Relaxed surfaces of Th5La2Na2 (P-3m1)

Miller indices refer to the conventional cell with roughly a = 3.6 Å, c = 54.3 Å. A slab's termination, or an adsorbate's site, needn't be the most stable one. Unless it was free, the lattice is the bulk crystal's, which may come from another functional.

A (0001) slab (4 La, 4 Na and 10 Th atoms, net moment 0.4 μB), relaxed in r2SCAN+rVV10 with the first 14 atoms held:
18
Lattice="3.5702 0 0 -1.7851 3.0919 0 0 0 66.4609" pbc="T T F"
Na 0 0 14.074
La 1.785 1.031 17.384
La 0 2.061 20.467
Th 0 0 23.387
Th 1.785 1.031 26.25
Th 0 2.061 29.139
Th 0 0 32.026
Th 1.785 1.031 34.915
Th 0 2.061 37.8
Th 0 0 40.689
Th 1.785 1.031 43.576
Th 0 2.061 46.465
Th 0 0 49.328
La 1.785 1.031 52.249
Na 1.785 1.031 7.807
Na 0 2.061 10.893
La 0 2.061 55.396
Na 0 0 58.576

A (10-16) slab (16 La, 16 Na and 40 Th atoms, net moment 4.9 μB), relaxed in r2SCAN+rVV10 with the first 36 atoms held:
72
Lattice="3.5702 0 0 0 57.0752 0 0 0 24.8032" pbc="T T F"
La 1.785 13.353 10.744
Th 0 4.147 10.849
Th 1.785 7.214 10.814
Th 0 10.256 10.769
La 0 16.604 10.771
Th 1.785 1.081 10.885
Na 1.785 20.068 10.872
Na 0 23.387 10.923
Th 0 55.09 10.921
Na 1.785 26.653 10.956
Na 0 29.972 11.007
Th 1.785 45.894 11.03
Th 0 48.959 10.994
Th 1.785 52.026 10.958
La 1.785 33.437 11.108
La 0 36.687 11.135
Th 1.785 39.784 11.11
Th 0 42.827 11.066
Th 0 6.209 13.738
Th 1.785 9.251 13.693
La 0 12.348 13.668
La 1.785 15.599 13.695
Th 0 0.076 13.809
Th 1.785 3.142 13.773
Na 0 19.063 13.796
Na 1.785 22.382 13.847
Th 1.785 54.085 13.845
Na 0 25.648 13.88
Na 1.785 28.967 13.931
Th 1.785 47.954 13.918
Th 0 51.021 13.882
La 0 32.432 14.032
Th 0 38.779 14.034
Th 1.785 41.822 13.99
Th 0 44.889 13.954
La 1.785 35.682 14.059
La 0 14.375 7.731
Na 0 21.074 7.814
Th 0 8.158 7.944
La 1.785 17.534 7.9
Na 1.785 24.467 7.88
Na 0 27.765 7.9
Th 0 2.038 8.043
Th 1.785 5.103 8.006
Th 1.785 11.171 7.957
Na 1.785 31.081 8.033
La 1.785 37.807 8.134
Th 0 52.999 8.11
Th 1.785 56.054 8.075
La 0 34.57 8.151
Th 1.785 43.854 8.217
Th 0 46.887 8.181
Th 1.785 49.946 8.152
Th 0 40.845 8.277
Th 0 8.191 16.526
Th 0 2.149 16.622
Th 1.785 5.181 16.586
La 1.785 11.229 16.669
La 0 14.466 16.652
Th 1.785 50.056 16.728
Th 0 53.112 16.693
Th 1.785 56.165 16.651
Na 1.785 17.954 16.77
Th 1.785 37.864 16.846
Th 1.785 43.932 16.797
Th 0 46.998 16.76
Na 0 21.271 16.903
Na 1.785 24.569 16.923
La 1.785 31.502 16.903
Th 0 40.878 16.859
Na 0 27.962 16.989
La 0 34.66 17.072

A (10-13) slab (16 La, 16 Na and 40 Th atoms, net moment 4.7 μB), relaxed in r2SCAN+rVV10 with the first 46 atoms held:
72
Lattice="3.5702 0 0 1.7851 54.7674 0 0 0 32.4697" pbc="T T F"
Th 3.57 11.736 12.337
Th 3.57 48.927 12.454
Th 1.785 8.74 12.868
Na 3.57 27.427 12.942
Th 1.785 45.907 12.981
Th 3.57 5.718 13.394
Na 1.785 24.198 13.433
Th 3.57 42.886 13.507
Th 1.785 2.698 13.921
Na 3.57 20.914 13.914
Th 1.785 39.889 14.038
La 1.785 17.478 14.37
Th 1.785 54.444 14.448
La 3.57 36.837 14.559
La 3.57 14.265 14.863
Th 3.57 51.426 14.975
La 1.785 33.624 15.053
Th 1.785 11.212 15.384
Na 3.57 30.188 15.508
Th 1.785 48.404 15.501
Th 3.57 8.216 15.915
Na 1.785 26.904 15.989
Th 3.57 45.384 16.028
Th 1.785 5.194 16.442
Na 3.57 23.675 16.48
Th 1.785 42.362 16.554
Th 3.57 2.174 16.968
Na 1.785 20.39 16.962
Th 3.57 39.366 17.085
La 3.57 16.954 17.417
Th 3.57 53.92 17.495
La 1.785 36.313 17.606
La 1.785 13.741 17.91
Th 1.785 50.902 18.022
La 3.57 33.1 18.1
Th 3.57 10.689 18.432
Th 3.57 47.88 18.548
Na 1.785 29.664 18.555
Th 1.785 7.692 18.962
Na 3.57 26.38 19.037
Th 1.785 44.86 19.075
Th 3.57 4.671 19.489
Na 1.785 23.151 19.527
Th 3.57 41.838 19.602
Th 1.785 1.651 20.016
Th 1.785 38.842 20.133
Na 3.57 21.859 7.639
La 1.785 18.382 8.245
La 3.57 15.238 8.567
Th 1.785 12.137 9.407
Th 3.57 9.185 9.89
Na 3.57 24.694 10.211
Th 1.785 6.189 10.44
Na 1.785 21.373 10.727
Th 3.57 3.182 10.964
La 3.57 17.936 11.195
Th 1.785 0.176 11.488
La 1.785 14.803 11.705
Th 1.785 51.932 12.006
Th 1.785 53.414 20.464
La 3.57 35.775 20.765
Th 3.57 50.402 20.981
La 1.785 32.642 21.274
Th 1.785 47.396 21.506
Na 3.57 29.205 21.743
Th 3.57 44.39 22.03
Na 1.785 25.884 22.259
Th 1.785 41.393 22.58
Th 3.57 38.441 23.063
La 1.785 35.341 23.903
La 3.57 32.196 24.225
Na 1.785 28.719 24.83

A (0001) slab (4 La, 4 Na and 10 Th atoms, net moment 0.5 μB), relaxed in r2SCAN+rVV10:
18
Lattice="3.5702 0 0 -1.7851 3.0919 0 0 0 66.5171" pbc="T T F"
Na 0 2.061 7.854
Na 0 0 10.937
La 1.785 1.031 14.231
La 0 2.061 17.334
Th 0 0 20.255
Th 1.785 1.031 23.128
Th 0 2.061 26.024
Th 0 0 28.919
Th 1.785 1.031 31.814
Th 0 2.061 34.703
Th 0 0 37.598
Th 1.785 1.031 40.493
Th 0 2.061 43.389
Th 0 0 46.262
La 1.785 1.031 49.183
La 0 2.061 52.286
Na 0 0 55.58
Na 1.785 1.031 58.663

A (10-12) slab (16 La, 16 Na and 40 Th atoms, net moment 4.8 μB), relaxed in r2SCAN+rVV10:
72
Lattice="3.5702 0 0 0 54.3292 0 0 0 27.7036" pbc="T T F"
Na 0 31.807 7.638
Th 0 46.854 7.944
La 1.785 18.556 8.347
Th 1.785 43.967 8.313
Na 1.785 28.441 8.467
Th 1.785 3.989 8.684
La 0 15.504 8.882
Th 0 41.042 8.928
Th 0 1.095 9.056
La 1.785 38.015 9.303
Na 0 25.141 9.36
Th 1.785 52.459 9.679
Th 1.785 12.502 9.901
La 0 34.671 10.129
Th 0 49.477 10.069
Na 1.785 21.78 10.254
Th 0 9.596 10.404
Th 1.785 6.638 10.79
Na 1.785 31.218 10.827
Th 1.785 46.482 10.858
La 0 18.356 11.297
Th 0 43.479 11.347
Th 0 3.656 11.591
Na 0 27.904 11.724
Th 1.785 40.45 11.879
Th 1.785 0.672 12.072
La 1.785 15.281 12.061
La 0 37.433 12.433
Th 0 51.988 12.648
Na 1.785 24.681 12.653
Th 0 12.235 12.85
Th 1.785 49.022 13.117
La 1.785 34.233 13.19
Th 1.785 9.22 13.376
Na 0 21.429 13.612
Th 0 6.235 13.841
Th 0 45.983 13.862
Na 0 30.789 14.091
Th 1.785 42.998 14.328
La 1.785 17.985 14.514
Th 1.785 3.196 14.587
Th 0 39.983 14.854
Th 0 0.23 15.055
Na 1.785 27.537 15.051
La 0 14.785 15.271
La 1.785 36.937 15.642
Th 1.785 51.546 15.632
Th 1.785 11.768 15.825
Na 0 24.313 15.979
Th 0 48.561 16.113
Th 0 8.739 16.357
La 0 33.862 16.406
Th 1.785 5.735 16.845
Na 1.785 21 16.877
Th 1.785 45.58 16.913
Th 0 42.621 17.299
Na 1.785 30.438 17.45
Th 0 2.741 17.635
La 0 17.547 17.575
Th 1.785 39.716 17.803
Th 1.785 54.088 18.024
Na 0 27.077 18.343
La 1.785 14.203 18.4
Th 0 51.123 18.647
Th 0 11.176 18.776
La 0 36.714 18.822
Th 1.785 48.228 19.02
Na 1.785 23.776 19.236
Th 1.785 8.251 19.39
La 1.785 33.662 19.356
Th 0 5.364 19.76
Na 0 20.411 20.065

A (10-11) slab (16 La, 16 Na and 40 Th atoms, net moment 4 μB), relaxed in r2SCAN+rVV10:
72
Lattice="3.5702 0 0 1.7851 54.0646 0 0 0 27.8601" pbc="T T F"
Na 3.573 32.048 7.503
Th 1.785 10.056 8.443
Th 3.569 41.218 8.407
Na 1.787 28.715 8.476
Th 1.785 52.546 8.45
La 1.79 18.727 8.7
La 1.784 38.279 8.796
Th 3.571 7.177 9.015
Th 3.57 49.686 9.007
La 3.572 15.7 9.368
Na 3.571 25.438 9.486
Th 1.786 4.247 9.809
Th 1.785 46.778 9.823
La 3.569 34.994 9.885
Th 3.57 1.293 10.382
Th 3.569 43.811 10.43
Th 1.785 12.745 10.451
Na 1.786 22.058 10.47
Na 1.785 31.58 10.729
Th 1.784 40.851 11.322
Th 3.571 9.872 11.375
Th 3.57 52.42 11.371
La 3.571 18.68 11.67
Na 3.571 28.304 11.753
Th 1.785 6.932 12.041
La 3.57 37.842 12.022
Th 1.785 49.472 12.052
La 1.786 15.606 12.601
Th 3.57 3.965 12.801
Na 1.786 25.096 12.78
Th 3.57 46.491 12.814
La 1.781 34.707 12.97
Th 1.785 1.039 13.458
Th 3.571 12.622 13.515
Th 1.785 43.538 13.483
Na 3.572 21.877 13.842
Na 3.568 31.303 14.018
Th 3.569 40.559 14.345
Th 1.785 9.643 14.377
Th 1.785 52.141 14.402
La 1.789 18.474 14.89
Th 3.571 6.69 15.047
Na 1.784 28.084 15.08
Th 3.57 49.215 15.059
La 1.784 37.575 15.259
Th 1.785 3.709 15.808
La 3.571 15.338 15.838
Th 1.785 46.248 15.819
Na 3.57 24.877 16.107
La 3.569 34.5 16.19
Th 3.57 0.76 16.489
Th 1.787 12.33 16.538
Th 3.57 43.309 16.485
Na 1.785 21.6 17.131
Th 3.571 9.37 17.431
Na 1.785 31.122 17.391
Th 1.785 40.435 17.409
Th 3.57 51.888 17.478
Th 1.785 6.402 18.037
La 3.572 18.186 17.975
Th 1.785 48.934 18.051
Na 3.569 27.742 18.374
La 3.568 37.481 18.492
Th 3.57 46.003 18.845
Th 3.57 3.495 18.853
La 1.786 14.902 19.064
La 1.78 34.453 19.16
Th 1.785 0.634 19.41
Na 1.783 24.466 19.384
Th 1.785 43.124 19.417
Th 3.571 11.963 19.453
Na 3.567 21.132 20.357

A (10-10) slab (16 La, 16 Na and 40 Th atoms, net moment 5.2 μB), relaxed in r2SCAN+rVV10:
72
Lattice="3.5702 0 0 0 53.9762 0 0 0 28.0075" pbc="T T F"
Na 0 22.258 7.84
Th 0 49.593 8.102
Th 0 12.808 8.256
Na 1.785 28.734 8.522
La 1.785 38.349 8.61
Th 1.785 46.795 8.871
Th 1.785 10.067 9.046
Th 1.785 1.419 9.123
La 1.785 19.006 9.157
La 0 35.379 9.33
Na 0 25.539 9.627
La 0 15.872 9.847
Th 0 52.55 9.799
Th 0 43.956 9.885
Th 0 7.23 10.072
Na 1.785 31.912 10.389
Th 1.785 41.105 10.786
Th 1.785 4.331 10.868
Na 1.785 22.317 11.002
Th 1.785 49.716 11.023
Th 1.785 13.029 11.185
Na 0 28.626 11.712
La 0 38.132 11.716
Th 0 46.818 11.919
Th 0 1.463 12.05
Th 0 10.128 12.074
La 0 18.984 12.149
La 1.785 35.057 12.562
Th 1.785 43.91 12.91
Th 1.785 52.558 12.918
Na 1.785 25.473 12.969
Th 1.785 7.199 13.063
La 1.785 15.908 13.094
Na 0 31.716 13.722
Th 0 41.013 13.807
Th 0 4.319 13.947
Th 0 49.657 14.061
Th 0 12.964 14.2
Na 0 22.26 14.285
La 1.785 38.068 14.914
Th 1.785 46.777 14.944
Na 1.785 28.504 15.039
Th 1.785 1.418 15.089
Th 1.785 10.066 15.097
La 1.785 18.919 15.446
La 0 34.992 15.859
Th 0 43.848 15.934
Th 0 52.513 15.957
Th 0 7.158 16.088
La 0 15.844 16.292
Na 0 25.35 16.295
Th 1.785 40.947 16.823
Th 1.785 4.26 16.985
Na 1.785 31.659 17.005
Th 1.785 49.645 17.14
Th 1.785 12.871 17.221
Na 1.785 22.065 17.618
Th 0 46.747 17.935
Th 0 10.02 18.123
Th 0 1.426 18.209
La 0 38.104 18.16
Na 0 28.438 18.381
La 0 18.597 18.678
La 1.785 34.971 18.851
Th 1.785 52.557 18.885
Th 1.785 43.909 18.962
Th 1.785 7.181 19.136
La 1.785 15.628 19.397
Na 1.785 25.242 19.486
Th 0 41.168 19.751
Th 0 4.383 19.906
Na 0 31.718 20.168

A (01-14) slab (16 La, 16 Na and 40 Th atoms, net moment 3.9 μB), relaxed in r2SCAN+rVV10:
72
Lattice="3.5702 0 0 0 55.3749 0 0 0 27.4613" pbc="T T F"
La 1.785 35.627 7.837
Th 0 12.549 8.085
Na 0 28.955 8.082
Th 1.785 6.769 8.383
Na 1.785 22.346 8.47
Th 0 0.916 8.676
Th 1.785 50.445 8.961
La 0 15.827 9.077
La 1.785 38.763 9.117
Th 0 44.572 9.231
Th 1.785 10.011 9.419
Na 0 32.451 9.351
Th 0 4.174 9.694
Na 1.785 25.994 9.694
Th 1.785 53.695 9.974
Th 0 47.846 10.26
La 0 19.384 10.391
Th 1.785 42.042 10.608
La 0 36.053 10.824
Th 1.785 13.377 10.937
Th 0 7.519 11.218
Na 1.785 29.489 11.227
Th 1.785 1.672 11.505
Na 0 23.083 11.573
Th 0 51.192 11.791
La 1.785 16.679 12.132
Th 1.785 45.345 12.075
La 0 39.407 12.19
Th 0 10.784 12.411
Na 1.785 32.99 12.624
Th 1.785 4.901 12.711
Na 0 26.634 12.98
Th 0 54.434 12.985
Th 1.785 48.58 13.283
La 1.785 20.106 13.408
Th 0 42.717 13.593
Th 0 14.039 13.868
La 1.785 36.65 14.053
Th 1.785 8.176 14.179
Th 0 2.322 14.476
Na 0 30.122 14.481
Na 1.785 23.766 14.837
Th 1.785 51.855 14.75
Th 0 45.972 15.05
La 0 17.349 15.271
La 1.785 40.077 15.329
Th 1.785 11.411 15.386
Th 0 5.564 15.67
Na 0 33.673 15.888
Th 1.785 55.084 15.957
Na 1.785 27.267 16.234
Th 0 49.237 16.243
Th 1.785 43.379 16.524
La 0 20.703 16.637
Th 1.785 14.714 16.853
La 0 37.372 17.07
Th 0 8.91 17.201
Th 1.785 3.061 17.487
Na 1.785 30.763 17.767
Th 0 52.582 17.767
Th 1.785 46.745 18.042
Na 0 24.305 18.11
Th 0 12.184 18.231
La 1.785 17.993 18.344
La 0 40.929 18.384
Th 1.785 6.311 18.5
Th 0 0.465 18.786
Na 1.785 34.41 18.991
Th 1.785 49.987 19.078
Na 0 27.801 19.38
Th 0 44.207 19.377
La 1.785 21.129 19.624

A (01-16) slab (16 La, 16 Na and 40 Th atoms, net moment 3.7 μB), relaxed in r2SCAN+rVV10:
72
Lattice="3.5702 0 0 0 57.0752 0 0 0 27.2277" pbc="T T F"
Na 0 22.957 7.494
Th 0 4.132 8.09
Th 1.785 13.212 8.129
Na 0 26.654 8.433
La 1.785 37.152 8.507
La 1.785 16.584 8.767
Th 0 7.389 8.93
Th 0 46.229 8.969
Th 1.785 55.384 9.011
Na 0 30.31 9.426
La 1.785 40.378 9.479
Th 1.785 1.666 9.668
Th 0 10.799 9.697
La 1.785 20.235 9.721
Th 0 49.497 9.834
Na 0 34.103 10.322
Na 1.785 24.016 10.516
Th 1.785 43.828 10.601
Th 0 52.905 10.57
Th 1.785 5.111 10.898
Th 0 14.34 10.878
La 0 37.862 11.44
Na 1.785 27.726 11.531
Th 1.785 8.51 11.71
La 0 17.749 11.723
Th 0 56.441 11.741
Th 1.785 47.218 11.791
Na 1.785 31.369 12.538
La 0 41.377 12.457
Th 0 2.691 12.612
Th 1.785 11.884 12.569
Th 1.785 50.623 12.609
La 0 21.276 12.663
Th 0 44.787 13.523
Th 1.785 53.977 13.462
Na 1.785 35.011 13.551
Th 1.785 15.303 13.704
Na 0 25.079 13.676
Th 0 6.113 13.766
Th 1.785 0.324 14.616
Th 0 9.467 14.619
La 1.785 38.814 14.565
Na 0 28.722 14.69
Th 0 48.206 14.659
La 1.785 18.713 14.77
Th 0 12.872 15.437
Th 1.785 3.649 15.487
La 1.785 42.341 15.505
Th 0 51.58 15.518
Na 0 32.364 15.697
La 1.785 22.228 15.788
Th 1.785 45.75 16.35
Th 0 54.979 16.33
Th 0 16.262 16.626
Th 1.785 7.185 16.658
Na 0 36.074 16.712
Na 1.785 25.987 16.906
Th 1.785 10.593 17.393
La 0 39.855 17.507
Th 1.785 49.291 17.53
Th 0 1.349 17.559
La 0 19.712 17.749
Na 1.785 29.781 17.802
Th 0 4.706 18.217
Th 1.785 13.861 18.259
Th 1.785 52.701 18.298
La 0 43.506 18.461
La 0 22.938 18.721
Na 1.785 33.436 18.794
Th 0 46.878 19.099
Th 1.785 55.958 19.138
Na 1.785 37.133 19.734

A (01-11) slab (16 La, 16 Na and 40 Th atoms, net moment 2.4 μB), relaxed in r2SCAN+rVV10:
72
Lattice="3.5702 0 0 -1.7851 54.0646 0 0 0 27.784" pbc="T T F"
Na 1.795 22.39 7.955
La -0.008 38.448 7.991
Th 0.002 7.212 8.169
Na 0.009 28.919 8.35
Th 1.784 52.686 8.617
Th 1.788 12.973 8.857
La 1.776 35.549 8.88
Th 1.782 44.12 9.02
Th 1.786 4.461 9.125
La 0.007 19.216 9.494
Na 1.795 25.776 9.584
Th -0.002 49.92 9.571
Th 0.002 10.256 9.703
Th -0.004 41.38 9.912
Na -0.015 32.168 10.091
Th 0 1.658 10.155
La 1.789 16.139 10.252
Th 1.781 47.129 10.611
Th 1.787 7.517 11.08
Na 0.013 22.652 11.105
La 1.78 38.532 11.068
Na 1.787 28.974 11.538
Th -0.001 52.952 11.53
Th 0.004 13.353 11.775
La -0.008 35.449 12.048
Th -0.003 44.331 11.956
Th 0.001 4.671 12.154
La 1.793 19.399 12.452
Th 1.784 50.112 12.614
Th 1.788 10.525 12.781
Na 0.006 25.9 12.927
Th 1.781 41.477 12.986
Th 1.786 1.848 13.226
Na 1.771 32.171 13.401
La 0.005 16.375 13.503
Th -0.002 47.278 13.694
Th 0.002 7.67 14.09
La -0.005 38.574 14.281
Na 1.8 22.778 14.383
Th 1.785 53.1 14.558
Th 1.789 13.472 14.798
Na -0.006 29.048 14.857
Th 1.782 44.423 15.003
Th 1.787 4.837 15.17
La 1.777 35.55 15.332
Th -0.001 50.277 15.63
La 0.008 19.499 15.736
Th 0.003 10.618 15.828
Th -0.004 41.596 16.009
Na 1.784 25.975 16.246
Th 0.001 1.996 16.254
La 1.79 16.417 16.716
Na -0.013 32.296 16.679
Th 1.783 47.432 16.704
Th 1.789 7.82 17.173
La 1.781 38.81 17.532
Th 0 53.291 17.629
Na 0.015 22.78 17.693
Th 0.004 13.569 17.872
Th -0.002 44.693 18.081
Th 0.002 5.028 18.213
Na 1.775 29.172 18.2
La -0.007 35.733 18.29
Th 1.784 50.488 18.659
Th 1.788 10.829 18.764
La 1.794 19.399 18.904
Th 1.782 41.975 18.927
Th 1.786 2.263 19.166
Na -0.009 26.03 19.434
Th -0.002 47.737 19.615
La 0.008 16.5 19.793
Na 1.775 32.559 19.829

A (01-18) slab (16 La, 16 Na and 40 Th atoms, net moment 4.2 μB), relaxed in r2SCAN+rVV10 with the first 28 atoms held:
72
Lattice="3.5702 0 0 0 59.3738 0 0 0 26.4471" pbc="T T F"
La 1.785 16.593 11.288
Na 0 33.964 11.264
Th 0 3.938 11.419
Th 1.785 50.665 11.546
La 0 37.831 11.759
La 1.785 20.254 11.878
Th 0 7.421 12.09
Th 1.785 54.148 12.217
La 0 41.493 12.348
Na 1.785 24.122 12.373
Th 0 10.906 12.76
Na 1.785 27.849 12.932
Th 1.785 57.633 12.888
Th 0 45.006 13.005
Th 0 14.368 13.442
Na 1.785 31.525 13.515
Th 1.785 1.741 13.559
Th 0 48.468 13.687
La 0 17.881 14.099
Na 1.785 35.252 14.074
Th 1.785 5.226 14.23
Th 0 51.953 14.357
La 1.785 39.119 14.569
La 0 21.542 14.688
Th 1.785 8.709 14.901
Th 0 55.436 15.028
Na 0 25.41 15.184
La 1.785 42.781 15.159
Na 1.785 29.031 7.617
Th 0 11.781 8.091
Na 1.785 32.774 8.236
Th 1.785 58.65 8.163
Th 0 45.979 8.278
La 0 15.184 8.457
Th 1.785 2.629 8.716
Th 0 49.358 8.834
La 1.785 36.642 9.002
La 0 18.841 9.053
Th 1.785 6.106 9.389
Na 0 22.67 9.373
La 1.785 40.113 9.513
Th 0 52.827 9.514
Na 0 26.512 9.879
Th 1.785 9.564 9.955
Th 0 56.322 10.053
Th 1.785 43.738 10.195
Na 0 30.246 10.531
Th 1.785 13.13 10.737
Th 0 0.481 10.849
Th 1.785 47.223 10.961
Th 1.785 12.151 15.486
Th 0 58.893 15.598
Th 1.785 46.244 15.71
Na 0 29.128 15.916
Th 1.785 15.635 16.252
Th 0 3.052 16.394
Th 1.785 49.81 16.492
Na 0 32.862 16.568
Th 0 6.547 16.933
La 1.785 19.261 16.934
Na 0 36.704 17.074
Th 1.785 53.268 17.058
La 1.785 22.732 17.445
La 0 40.533 17.394
Th 0 10.016 17.613
Th 1.785 56.745 17.731
La 0 44.189 17.99
Th 0 13.395 18.169
Na 1.785 26.6 18.211
Th 1.785 0.724 18.284
Th 0 47.593 18.356
Na 1.785 30.343 18.83

A (0 1 -1 12) slab (16 La, 16 Na and 40 Th atoms, net moment 3.7 μB), relaxed in r2SCAN+rVV10 with the first 36 atoms held:
72
Lattice="3.5702 0 0 0 65.4983 0 0 0 23.9657" pbc="T T F"
La 0 30.013 10.416
La 0 33.721 10.368
Th 0 37.295 10.412
Th 0 40.822 10.489
Na 0 26.118 10.592
Th 0 44.37 10.551
Th 0 47.917 10.615
Na 0 18.628 10.737
Na 0 22.35 10.68
Th 0 51.466 10.677
Th 0 55.011 10.741
Na 0 14.86 10.826
Th 0 58.559 10.803
Th 0 0.156 10.928
Th 0 62.106 10.866
Th 0 3.683 11.005
La 0 7.257 11.05
La 0 10.966 11.002
La 1.785 35.472 12.916
La 1.785 31.764 12.964
Th 1.785 39.046 12.96
Th 1.785 42.573 13.037
Na 1.785 27.869 13.14
Th 1.785 46.122 13.099
Na 1.785 24.101 13.228
Th 1.785 49.669 13.162
Th 1.785 53.217 13.225
Na 1.785 20.38 13.285
Th 1.785 56.762 13.289
Na 1.785 16.612 13.374
Th 1.785 60.311 13.351
Th 1.785 63.857 13.414
Th 1.785 1.908 13.476
Th 1.785 5.435 13.553
La 1.785 9.009 13.598
La 1.785 12.717 13.55
La 1.785 31.9 7.783
Na 1.785 24.393 7.888
La 1.785 28.38 7.886
Th 1.785 35.66 7.942
Na 1.785 20.504 8.005
Th 1.785 39.11 8.012
Na 1.785 12.916 8.133
Na 1.785 16.731 8.069
Th 1.785 42.666 8.079
Th 1.785 46.199 8.154
Th 1.785 49.739 8.221
Th 1.785 53.284 8.284
Th 1.785 56.827 8.347
Th 1.785 60.365 8.407
Th 1.785 1.888 8.542
La 1.785 5.391 8.492
La 1.785 9.106 8.453
Th 1.785 63.901 8.465
Th 0 40.841 15.424
La 0 33.623 15.513
La 0 37.339 15.474
Th 0 44.327 15.501
Th 0 47.863 15.559
Th 0 51.401 15.618
Th 0 54.944 15.682
Th 0 58.489 15.745
Na 0 29.813 15.833
Th 0 62.029 15.812
Th 0 0.063 15.886
Na 0 25.998 15.896
Th 0 3.619 15.954
Th 0 7.07 16.024
Na 0 22.226 15.961
La 0 14.35 16.079
Na 0 18.336 16.078
La 0 10.83 16.183
